Relaxed structures: Fm-3m HfO2(111) on Fm-3m CaSe(100)

5 cells of HfO2(111) on 3 of CaSe(100), with [1-21] along [001]; the film is strained by −0.3% and −4.0% in the plane and +2.8% along its normal. The learned potential PET-MAD placed the film on the substrate, for up to three pairs of terminations. DFT then relaxed up to 6 Å on each side of the interface, with the rest of the substrate held and the rest of the film rigid, and the same atoms of each slab alone.

The strained slab of Fm-3m HfO2(111) alone (35 Hf and 70 O atoms), relaxed in r2SCAN+rVV10:
105
Lattice="4.1864 4.1864 0 -8.3727 4.1864 0 0 0 33.6" pbc="T T F"
O -1.824 2.129 7.009
O 1.525 2.966 7.009
O -4.335 4.64 7.01
O -0.986 5.478 7.01
O -3.498 7.989 7.009
Hf -3.799 2.665 7.847
Hf -0.45 3.502 7.847
Hf 2.899 4.34 7.847
Hf -6.311 5.177 7.847
Hf -2.962 6.014 7.847
O 0.131 1.572 8.616
O -5.729 3.247 8.616
O -2.38 4.084 8.617
O 0.969 4.921 8.616
O -4.892 6.596 8.616
O -3.823 2.642 10.028
O -0.473 3.479 10.028
O 2.876 4.317 10.028
O -6.334 5.154 10.028
O -2.985 5.991 10.028
Hf 0.092 1.534 10.803
Hf -5.769 3.208 10.803
Hf -2.42 4.045 10.803
Hf 0.929 4.883 10.803
Hf -4.932 6.557 10.803
O -1.856 2.097 11.575
O 1.493 2.934 11.575
O -4.368 4.609 11.575
O -1.019 5.446 11.575
O -3.531 7.958 11.575
O 0.052 1.494 13.041
O -5.809 3.168 13.041
O -2.46 4.005 13.041
O 0.889 4.843 13.041
O -4.972 6.517 13.041
Hf -1.892 2.063 13.809
Hf 1.457 2.9 13.809
Hf -4.404 4.574 13.809
Hf -1.054 5.412 13.809
Hf -3.566 7.924 13.809
O -3.835 2.631 14.576
O -0.486 3.468 14.576
O 2.863 4.305 14.576
O -6.347 5.142 14.576
O -2.998 5.98 14.576
O -1.902 2.052 16.033
O 1.447 2.889 16.033
O -4.414 4.564 16.033
O -1.065 5.401 16.033
O -3.576 7.913 16.033
Hf -3.845 2.621 16.801
Hf -0.496 3.458 16.801
Hf 2.853 4.295 16.801
Hf -6.357 5.133 16.801
Hf -3.008 5.97 16.801
O 0.072 1.514 17.567
O -5.789 3.189 17.567
O -2.44 4.026 17.567
O 0.909 4.863 17.567
O -4.951 6.538 17.567
O -3.855 2.61 19.024
O -0.506 3.447 19.024
O 2.843 4.285 19.024
O -6.367 5.122 19.024
O -3.018 5.959 19.024
Hf 0.062 1.504 19.792
Hf -5.799 3.179 19.792
Hf -2.45 4.016 19.792
Hf 0.899 4.854 19.792
Hf -4.962 6.528 19.792
O -1.881 2.072 20.559
O 1.468 2.91 20.559
O -4.393 4.584 20.559
O -1.044 5.421 20.559
O -3.556 7.933 20.559
O 0.03 1.47 22.025
O -5.831 3.144 22.025
O -2.482 3.982 22.025
O 0.867 4.819 22.025
O -4.994 6.494 22.025
Hf -1.921 2.033 22.793
Hf 1.428 2.871 22.793
Hf -4.433 4.545 22.793
Hf -1.084 5.382 22.793
Hf -3.596 7.894 22.793
O -3.865 2.599 23.568
O -0.516 3.436 23.568
O 2.833 4.273 23.568
O -6.377 5.111 23.568
O -3.028 5.948 23.568
O -1.955 1.997 24.977
O 1.394 2.834 24.977
O -4.467 4.508 24.977
O -1.118 5.346 24.977
O -3.63 7.857 24.977
Hf -3.886 2.579 25.745
Hf -0.537 3.416 25.745
Hf 2.812 4.253 25.745
Hf -6.398 5.09 25.745
Hf -3.049 5.928 25.745
O 0.001 1.44 26.589
O -5.859 3.115 26.589
O -2.51 3.952 26.589
O 0.839 4.79 26.589
O -5.022 6.464 26.589
